Relaxed structures from a DFT study of Ru on Zn's site in ZnO (P63mc)

They can include metastable forms, forms that only their symmetry keeps from distorting, and reference structures, such as a clean host or a free molecule. Many lattices were held, and may come from another functional. Learned potentials proposed many of the starting structures, and made any amorphous part.

A supercell with the defect (70 O, 1 Ru and 69 Zn atoms, charge +2), relaxed in r2SCAN:
140
Lattice="0 11.2078 -5.2115 8.0885 -8.4059 -5.2115 -8.0885 -8.4059 -5.2115" pbc="T T T"
O 0.008 -9.338 -13.641
O -0.004 -3.737 -13.627
Zn 0.027 -7.453 -13.077
Zn 1.62 -4.699 -13.073
Zn -1.628 -4.667 -12.998
Zn -3.222 -1.882 -13.032
Zn 0.006 -1.863 -12.993
Zn 3.227 -1.857 -12.983
O 0.015 -13.079 -11.053
O 0.017 -7.469 -11.102
O 3.218 -7.467 -11.098
O 1.618 -4.691 -11.098
O -3.234 -1.857 -11.054
O -1.625 0.924 -11.056
O 4.859 0.926 -11.055
O -1.604 -10.274 -11.034
O 1.619 -10.279 -11.035
O -3.23 -7.472 -11.041
O -1.614 -4.67 -11.035
O 0.008 -1.868 -11.015
O 3.224 -1.866 -11.008
O -4.845 0.927 -10.98
O 1.617 0.917 -11.031
Ru -6.47 1.87 -10.764
Zn -0.077 -14.882 -10.357
Zn -1.61 -12.139 -10.418
Zn 1.618 -12.131 -10.394
Zn 0.012 -9.324 -10.421
Zn -1.593 -6.546 -10.438
Zn 1.616 -6.539 -10.422
Zn 0.018 -3.751 -10.433
Zn 3.216 -3.751 -10.429
Zn -3.223 -3.736 -10.418
Zn -4.842 -1.03 -10.365
Zn -1.611 -0.94 -10.41
Zn 1.613 -0.936 -10.36
Zn 4.847 -0.939 -10.41
Zn -3.145 1.906 -10.375
Zn 0.005 1.865 -10.43
Zn 3.229 1.865 -10.428
Zn 6.379 1.907 -10.372
O -6.471 1.871 -8.669
O -1.612 -6.544 -8.459
O 1.617 -6.54 -8.454
O 4.847 -6.548 -8.457
O -6.472 -3.729 -8.457
O -1.627 4.667 -8.457
O 1.619 4.666 -8.453
O 4.862 4.667 -8.456
O -1.609 -12.152 -8.441
O 1.617 -12.149 -8.425
O -3.219 -9.337 -8.436
O 0.011 -9.339 -8.445
O 3.229 -9.338 -8.447
O -4.842 -6.528 -8.443
O 3.231 -3.751 -8.447
O -3.236 -3.724 -8.444
O 0.001 -3.748 -8.449
O 6.469 -3.725 -8.444
O -4.864 -0.934 -8.424
O -1.63 -0.929 -8.433
O 1.618 -0.933 -8.35
O 4.869 -0.929 -8.434
O -3.241 1.875 -8.43
O -0.016 1.874 -8.448
O 3.248 1.872 -8.447
O 6.472 1.874 -8.428
O -4.848 4.675 -8.413
Zn -4.775 -10.319 -7.875
Zn -4.883 0.952 -7.86
Zn -1.589 -10.285 -7.827
Zn 1.622 -10.28 -7.806
Zn 4.831 -10.279 -7.825
Zn -3.219 -7.463 -7.825
Zn 0.004 -7.473 -7.825
Zn 3.228 -7.473 -7.822
Zn -1.625 -4.678 -7.834
Zn 1.614 -4.682 -7.814
Zn 4.856 -4.682 -7.834
Zn -4.852 -4.645 -7.823
Zn -6.476 -1.876 -7.786
Zn -3.242 -1.865 -7.796
Zn -0.041 -1.896 -7.832
Zn 3.279 -1.898 -7.843
Zn 6.479 -1.865 -7.793
Zn -1.624 0.936 -7.804
Zn 4.853 0.934 -7.802
Zn 1.614 0.988 -7.845
Zn -3.228 3.739 -7.784
Zn -0.005 3.747 -7.828
Zn 3.241 3.744 -7.829
Zn -1.64 6.526 -7.826
Zn 1.623 6.521 -7.825
O -6.469 -7.459 -5.764
O -3.254 -7.479 -5.842
O -0.005 -7.479 -5.845
O 3.241 -7.479 -5.843
O 6.49 -7.479 -5.841
O -4.868 -4.675 -5.843
O -1.635 -4.675 -5.85
O 1.618 -4.678 -5.836
O 4.87 -4.674 -5.85
O -3.244 -1.869 -5.825
O -0.016 -1.881 -5.805
O 3.257 -1.882 -5.812
O -1.621 0.937 -5.831
O 1.618 0.961 -5.814
O -3.239 3.737 -5.822
O -0.004 3.753 -5.848
O 3.242 3.752 -5.848
O -1.621 6.548 -5.847
O 1.618 6.557 -5.845
O -0.009 9.335 -5.769
Zn 1.623 -0.931 -5.596
Zn 1.617 -6.553 -5.221
Zn -1.61 -6.537 -5.221
Zn 4.846 -6.535 -5.222
Zn -0.01 -3.778 -5.22
Zn 3.245 -3.773 -5.221
Zn -3.244 -3.735 -5.206
Zn -4.861 -0.919 -5.213
Zn -1.645 -0.921 -5.207
Zn 4.883 -0.925 -5.207
Zn -3.259 1.862 -5.225
Zn -0.027 1.896 -5.215
Zn 3.264 1.895 -5.215
Zn -1.627 4.671 -5.207
Zn 1.619 4.665 -5.222
Zn -0.013 7.377 -5.161
Zn -4.775 -6.477 -5.143
O -0.002 -3.755 -3.235
O 3.239 -3.75 -3.236
O -3.248 -3.741 -3.229
O -1.625 -0.932 -3.225
O -0.013 1.88 -3.232
Zn -0.067 -1.918 -2.67
Zn 1.615 1.024 -2.66
Zn -1.632 0.941 -2.611
Zn -0.003 3.761 -2.609
O 1.621 -0.932 -2.493
